Relaxed crystal structures

La2GaTe (R-3m), relaxed in r2SCAN+rVV10:
{"group": "R-3m", "cell": {"a": 4.352, "c": 23.779}, "sites": [["Ga", "3a", 0, 0, 0], ["Te", "3b", 0, 0, 0.5], ["La", "6c", 0, 0, 0.2536]]}
